Relaxed surfaces of MgZr3N4 (Pm-3m)

Miller indices refer to the conventional cell with roughly a = 4.5 Å. A slab's termination, or an adsorbate's site, needn't be the most stable one. Unless it was free, the lattice is the bulk crystal's, which may come from another functional.

A (100) slab (3 Mg, 12 N and 9 Zr atoms), relaxed in PBEsol with the first 8 atoms held:
24
Lattice="4.5112 0 0 0 4.5112 0 0 0 26.278" pbc="T T F"
N 0 0 12.011
Zr 2.256 0 12.011
Zr 0 2.256 12.011
N 2.256 2.256 12.011
Mg 0 0 14.267
N 2.256 0 14.267
N 0 2.256 14.267
Zr 2.256 2.256 14.267
N 2.256 2.256 7.427
N 0 0 7.506
Zr 2.256 0 7.622
Zr 0 2.256 7.622
N 2.256 0 9.743
N 0 2.256 9.743
Mg 0 0 9.784
Zr 2.256 2.256 9.753
N 0 0 16.488
Zr 2.256 0 16.531
Zr 0 2.256 16.531
N 2.256 2.256 16.564
Zr 2.256 2.256 18.707
Mg 0 0 18.761
N 2.256 0 18.767
N 0 2.256 18.767
